Relaxed point defects in In8SbAs7 (F-43m)

Each is one defect in a periodic cell, named by the atoms that it adds and removes. Nearby atoms may have rearranged, and its site needn't be the most stable one. Unless it was free, the lattice is the bulk crystal's, which may come from another functional.

One interstitial C atom (As28CIn32Sb4, charge +2), loosely relaxed in r2SCAN+rVV10:
65
Lattice="0 12.2778 0 -12.2778 0 0 0 0 12.2778" pbc="T T T"
As -6.102 0.063 0.025
Sb -0.013 12.18 0.002
As -9.165 9.221 0.057
Sb -5.964 5.851 0.34
In -4.399 1.5 1.433
In -8.747 4.646 1.529
In -1.427 4.648 1.53
In -10.895 7.871 1.525
In -7.627 10.796 1.536
In -10.784 1.497 1.636
In -1.677 10.722 1.623
C -6.626 4.449 1.748
In -4.38 7.793 1.693
As -5.824 3.262 2.93
As -6.109 9.224 3.048
As -3.085 0.029 3.146
As -9.13 0.068 3.07
As -12.275 3.08 3.104
As -2.885 6.204 3.112
As -0.03 9.369 3.129
As -9.521 6.375 3.222
In -7.613 1.768 4.416
In -1.491 1.533 4.646
In -7.608 7.672 4.571
In -4.571 10.705 4.615
In -10.654 10.818 4.637
In -10.781 4.55 4.687
In -4.386 4.753 4.683
In -1.487 7.83 4.657
Sb -6.197 0.056 6.133
As -9.131 3.113 6.116
As -6.096 6.156 6.121
As -9.139 9.216 6.117
As -12.226 0.02 6.161
As -3.074 3.041 6.155
As -3.081 9.242 6.2
Sb -0.011 6.182 6.286
In -10.666 1.552 7.641
In -7.622 4.643 7.662
In -1.675 4.563 7.748
In -4.646 7.724 7.712
In -1.501 10.783 7.676
In -4.567 1.58 7.756
In -10.595 7.788 7.766
In -7.714 10.662 7.794
As -0.031 3.056 9.101
As -9.15 0.058 9.234
As -6.107 3.137 9.241
As -9.163 6.124 9.238
As -3.083 6.218 9.237
As -12.234 9.255 9.203
As -3.083 12.259 9.215
As -6.201 9.103 9.365
In -1.494 1.523 10.63
In -10.889 4.661 10.594
In -4.383 4.491 10.679
In -1.493 7.732 10.727
In -10.601 10.694 10.675
In -4.644 10.755 10.739
In -7.615 1.6 10.773
In -7.73 7.517 10.945
As -9.518 2.952 12.082
As -3.078 9.229 12.243
As -2.891 3.064 12.259
As -12.256 6.207 12.254

One interstitial C atom (As28CIn32Sb4, charge +4), loosely relaxed in r2SCAN+rVV10:
65
Lattice="0 12.2778 0 -12.2778 0 0 0 0 12.2778" pbc="T T T"
As -6.142 0.037 0.03
As -0.017 6.142 0.012
As -9.181 9.181 0.085
Sb -5.981 6.023 0.274
In -4.513 1.565 1.437
In -1.523 4.514 1.414
In -8.047 4.504 1.483
In -10.784 7.647 1.544
In -7.651 10.792 1.538
In -10.804 1.596 1.62
In -4.478 8.106 1.572
In -1.599 10.799 1.577
C -5.007 5.129 1.969
As -5.825 3.576 2.774
As -3.466 5.878 2.84
As -0.004 9.271 3.004
As -9.282 12.261 3.028
As -3.092 0.06 3.076
As -0.085 3.079 3.095
As -9.255 6.154 3.086
As -6.192 9.268 3.124
In -10.746 4.555 4.517
In -4.565 10.758 4.529
In -1.51 1.481 4.641
In -7.636 7.603 4.591
In -10.732 10.701 4.638
In -1.439 8.014 4.736
In -8.052 1.397 4.79
In -4.518 4.516 4.951
Sb -0.06 6.113 6.127
As -9.168 9.148 6.101
As -12.253 12.241 6.144
Sb -6.099 0.076 6.155
As -9.279 3.158 6.191
As -6.142 6.139 6.194
As -3.17 9.257 6.174
As -2.977 2.953 6.282
In -10.752 1.504 7.681
In -7.656 4.613 7.714
In -10.682 7.721 7.7
In -4.614 7.651 7.715
In -7.723 10.67 7.681
In -1.515 10.736 7.662
In -1.591 4.558 7.802
In -4.576 1.624 7.852
As -12.237 3.074 9.186
As -9.22 6.107 9.24
As -3.072 6.168 9.241
As -12.26 9.199 9.181
As -6.101 9.228 9.232
As -9.193 12.247 9.177
As -3.081 12.231 9.184
As -6.186 3.1 9.289
In -1.483 1.481 10.564
In -7.833 7.85 10.593
In -7.69 1.476 10.731
In -4.461 4.494 10.677
In -1.475 7.664 10.714
In -10.617 10.619 10.652
In -10.789 4.6 10.761
In -4.616 10.802 10.77
As -9.337 2.941 12.204
As -2.961 2.965 12.155
As -2.957 9.309 12.18
Sb -12.214 12.225 12.229

One interstitial C atom (As28CIn32Sb4), loosely relaxed in r2SCAN+rVV10:
65
Lattice="0 12.2778 0 -12.2778 0 0 0 0 12.2778" pbc="T T T"
Sb -12.275 0.014 0.008
As -9.228 9.233 0.049
As -9.149 3.147 0.061
As -3.12 9.155 0.059
In -4.556 1.419 1.391
In -1.495 4.618 1.52
In -10.655 1.609 1.566
In -10.731 7.642 1.573
In -1.582 10.663 1.565
In -7.664 10.751 1.572
In -7.65 4.64 1.667
In -4.613 7.669 1.676
As -6.033 2.956 2.909
As -3.036 12.276 3.046
As -9.204 0.025 3.082
As -12.234 3.09 3.065
As -3.068 6.063 3.108
As -0.015 9.189 3.067
As -9.109 6.261 3.169
As -6.189 9.185 3.158
In -7.673 1.636 4.51
In -10.599 4.568 4.52
In -4.509 10.675 4.528
In -1.407 1.454 4.56
In -4.232 4.144 4.562
In -1.615 7.721 4.564
In -10.792 10.781 4.562
In -7.744 7.877 4.935
As -6.526 5.11 5.23
Sb -6.115 0.014 6.103
Sb -12.222 6.155 6.101
As -9.136 3.116 6.168
As -3.144 9.141 6.169
As -12.263 12.241 6.166
As -2.807 2.883 6.275
C -6.495 6.619 6.339
As -9.332 9.423 6.261
In -4.863 7.557 7.54
In -10.718 1.559 7.649
In -4.564 1.581 7.74
In -7.669 4.812 7.746
In -10.753 7.801 7.745
In -1.591 10.728 7.669
In -1.504 4.628 7.768
In -7.723 10.828 7.799
As -3.139 6.182 9.118
As -12.222 3.095 9.22
As -6.129 3.152 9.174
As -6.146 9.231 9.17
As -3.09 12.26 9.236
As -9.22 0.093 9.278
As -9.253 6.245 9.261
As -0.064 9.237 9.255
In -1.554 1.591 10.649
In -4.483 4.551 10.678
In -1.604 7.67 10.74
In -7.719 7.824 10.718
In -10.687 10.702 10.7
In -4.598 10.678 10.742
In -7.647 1.621 10.771
In -10.716 4.606 10.789
Sb -6.12 6.15 12.229
As -6.157 12.218 12.213
As -3.021 3.062 12.263
As -0.001 6.167 12.26

One interstitial C atom (As28CIn32Sb4, charge -2), loosely relaxed in r2SCAN+rVV10:
65
Lattice="0 12.2778 0 -12.2778 0 0 0 0 12.2778" pbc="T T T"
Sb -12.234 0.053 0.045
As -9.153 3.146 0.052
As -9.274 9.249 0.137
In -4.533 1.243 1.32
In -1.436 4.554 1.461
In -10.549 1.573 1.649
In -10.741 7.566 1.637
In -4.564 7.727 1.646
In -1.547 10.653 1.551
In -7.587 4.602 1.68
In -7.705 10.775 1.675
As -5.919 2.883 2.733
As -2.837 6.226 2.95
As -12.236 3.045 3.069
As -12.231 9.244 3.077
As -3.028 12.211 3.06
As -9.081 6.178 3.189
As -6.205 9.119 3.187
As -8.995 0.208 3.258
In -4.182 4.387 4.215
In -4.559 10.658 4.546
In -10.683 10.867 4.525
In -1.458 1.471 4.605
In -10.647 4.553 4.551
In -1.566 7.837 4.615
In -7.41 2.143 4.79
In -7.63 7.676 5.012
As -6.455 4.93 5.069
Sb -6.122 0.063 6.116
As -2.926 3.029 6.113
Sb -12.233 6.19 6.129
As -3.23 9.1 6.216
As -9.303 9.34 6.192
As -0.016 12.194 6.153
As -9.284 3.179 6.334
C -6.588 6.356 6.458
In -4.965 7.382 7.513
In -10.809 1.519 7.671
In -4.553 1.669 7.699
In -1.538 4.59 7.72
In -1.642 10.707 7.66
In -7.751 10.793 7.742
In -7.727 4.95 7.77
In -10.738 7.818 7.788
As -6.193 3.162 9.149
As -3.153 6.137 9.121
As -6.183 9.172 9.121
As -3.089 0.033 9.206
As -12.274 3.089 9.232
As -9.248 0.053 9.256
As -0.097 9.248 9.261
As -9.323 6.281 9.378
In -4.625 10.667 10.637
In -7.665 1.602 10.746
In -1.566 1.59 10.686
In -4.54 4.523 10.673
In -1.62 7.632 10.72
In -10.704 10.691 10.724
In -10.755 4.597 10.795
In -7.763 7.867 10.781
Sb -6.111 6.186 12.247
As -0.012 6.16 12.247
As -6.207 12.124 12.165
As -3.065 3.032 12.271
As -3.104 9.206 12.267

One interstitial C atom (As28CIn32Sb4, charge -1, atomic moments summing to 0.5 μB), loosely relaxed in r2SCAN+rVV10:
65
Lattice="0 12.2778 0 -12.2778 0 0 0 0 12.2778" pbc="T T T"
Sb -12.274 0.03 0.016
As -3.118 9.18 0.026
As -9.148 3.139 0.06
As -9.245 9.248 0.085
In -4.559 1.35 1.373
In -1.448 4.584 1.473
In -10.632 1.601 1.588
In -10.719 7.608 1.591
In -1.566 10.649 1.562
In -7.66 10.741 1.612
In -7.613 4.596 1.689
In -4.594 7.705 1.667
As -5.979 2.908 2.884
As -2.918 6.159 2.992
As -9.155 0.06 3.122
As -12.236 3.072 3.077
As -12.245 9.212 3.068
As -3.039 12.237 3.051
As -9.096 6.219 3.175
As -6.202 9.142 3.197
In -4.162 4.316 4.384
In -10.598 4.547 4.544
In -4.522 10.653 4.547
In -1.444 1.456 4.576
In -7.636 1.725 4.565
In -1.564 7.768 4.584
In -10.753 10.803 4.576
In -7.706 7.761 4.999
As -6.438 5.103 5.105
Sb -6.115 0.019 6.117
Sb -12.213 6.159 6.122
As -2.875 2.96 6.189
As -9.127 3.156 6.232
As -3.162 9.109 6.192
As -12.275 12.238 6.166
As -9.318 9.375 6.253
C -6.57 6.479 6.463
In -4.919 7.486 7.52
In -10.727 1.574 7.631
In -4.588 1.656 7.714
In -1.523 4.603 7.745
In -1.619 10.732 7.662
In -7.691 4.965 7.751
In -10.76 7.807 7.793
In -7.727 10.8 7.79
As -3.151 6.159 9.114
As -3.113 0.022 9.203
As -12.237 3.088 9.219
As -6.183 3.191 9.156
As -6.16 9.197 9.168
As -9.235 0.079 9.256
As -9.311 6.263 9.348
As -0.094 9.255 9.265
In -1.57 1.59 10.648
In -7.658 1.614 10.746
In -4.512 4.54 10.677
In -1.621 7.647 10.727
In -10.693 10.708 10.708
In -4.611 10.687 10.697
In -10.739 4.595 10.802
In -7.74 7.831 10.759
As 0 6.169 12.25
As -6.183 12.186 12.191
As -3.041 3.044 12.267
Sb -6.117 6.156 12.256

One interstitial C atom (As28CIn32Sb4, charge +1, atomic moments summing to 0.5 μB), loosely relaxed in r2SCAN+rVV10:
65
Lattice="0 12.2778 0 -12.2778 0 0 0 0 12.2778" pbc="T T T"
As -6.099 0.057 0.011
Sb -0.007 12.179 0.012
As -9.162 9.22 0.055
Sb -5.958 5.863 0.324
In -4.43 1.507 1.464
In -8.714 4.647 1.534
In -1.474 4.653 1.531
In -10.899 7.868 1.516
In -7.625 10.802 1.536
In -10.78 1.517 1.626
In -1.668 10.708 1.624
In -4.448 7.774 1.669
C -6.619 4.44 1.76
As -5.797 3.244 2.941
As -3.064 0.022 3.138
As -9.126 0.084 3.068
As -0.005 3.093 3.093
As -2.917 6.216 3.115
As -6.109 9.246 3.065
As -0.018 9.36 3.136
As -9.516 6.386 3.205
In -7.577 1.769 4.412
In -1.49 1.541 4.642
In -7.612 7.684 4.573
In -1.491 7.806 4.641
In -4.551 10.706 4.613
In -10.65 10.827 4.631
In -10.776 4.562 4.668
In -4.425 4.722 4.673
Sb -6.176 0.047 6.137
As -9.126 3.113 6.098
As -6.098 6.168 6.125
As -9.146 9.222 6.124
As -12.224 0.025 6.16
As -3.061 3.049 6.16
As -3.066 9.234 6.2
Sb -0.007 6.175 6.284
In -10.653 1.557 7.634
In -7.624 4.642 7.658
In -4.634 7.716 7.715
In -1.497 10.78 7.679
In -4.547 1.571 7.753
In -1.664 4.559 7.755
In -10.602 7.782 7.767
In -7.704 10.662 7.796
As -0.015 3.051 9.106
As -9.147 0.055 9.235
As -6.106 3.115 9.215
As -9.161 6.127 9.24
As -3.086 6.192 9.238
As -12.236 9.246 9.213
As -3.063 12.259 9.227
As -6.194 9.099 9.363
In -10.894 4.671 10.6
In -1.49 1.543 10.655
In -4.449 4.51 10.695
In -1.519 7.728 10.729
In -10.604 10.696 10.679
In -4.634 10.749 10.741
In -7.613 1.607 10.772
In -7.72 7.51 10.952
As -9.513 2.974 12.078
As -2.916 3.063 12.251
As 0 6.205 12.258
As -3.084 9.225 12.262

One interstitial C atom (As28CIn32Sb4, charge +3, atomic moments summing to 0.6 μB), relaxed in r2SCAN+rVV10:
65
Lattice="0 12.2778 0 -12.2778 0 0 0 0 12.2778" pbc="T T T"
As -6.125 0.024 0.017
As -0.023 6.118 0.021
As -9.183 9.182 0.07
Sb -6.019 6.044 0.28
In -4.523 1.567 1.444
In -8.049 4.499 1.511
In -1.579 4.559 1.481
In -10.776 7.639 1.527
In -4.489 8.099 1.548
In -7.652 10.792 1.527
In -10.782 1.607 1.601
In -1.577 10.79 1.569
C -5.14 5.184 2.091
As -5.842 3.504 2.78
As -3.504 5.894 2.856
As -9.256 0.008 3.023
As -12.266 9.261 3.001
As -3.074 0.049 3.057
As -0.067 3.083 3.079
As -9.268 6.149 3.102
As -6.186 9.281 3.115
In -10.761 4.556 4.538
In -4.556 10.763 4.522
In -1.493 1.48 4.615
In -7.612 7.593 4.573
In -10.709 10.71 4.628
In -7.984 1.47 4.737
In -1.46 7.981 4.697
In -4.547 4.515 4.944
Sb -6.094 0.078 6.146
Sb -0.068 6.123 6.141
As -9.154 9.146 6.089
As -12.248 12.236 6.134
As -9.279 3.149 6.192
As -6.156 6.13 6.216
As -3.163 9.25 6.162
As -2.973 2.953 6.253
In -10.745 1.487 7.679
In -7.677 4.608 7.728
In -4.6 7.644 7.715
In -10.668 7.732 7.7
In -7.713 10.66 7.677
In -1.512 10.73 7.656
In -4.564 1.625 7.837
In -1.599 4.544 7.8
As -12.239 3.059 9.184
As -3.077 6.146 9.247
As -12.261 9.192 9.182
As -6.097 9.212 9.235
As -9.179 12.239 9.175
As -3.069 12.237 9.179
As -6.171 3.099 9.273
As -9.221 6.118 9.252
In -1.513 1.51 10.597
In -10.619 10.62 10.649
In -7.662 1.472 10.719
In -4.528 4.542 10.722
In -1.473 7.643 10.716
In -7.777 7.796 10.652
In -10.795 4.596 10.754
In -4.601 10.792 10.755
As -9.312 2.949 12.182
As -2.986 3.004 12.171
As -2.944 9.307 12.172
Sb -12.207 12.238 12.22
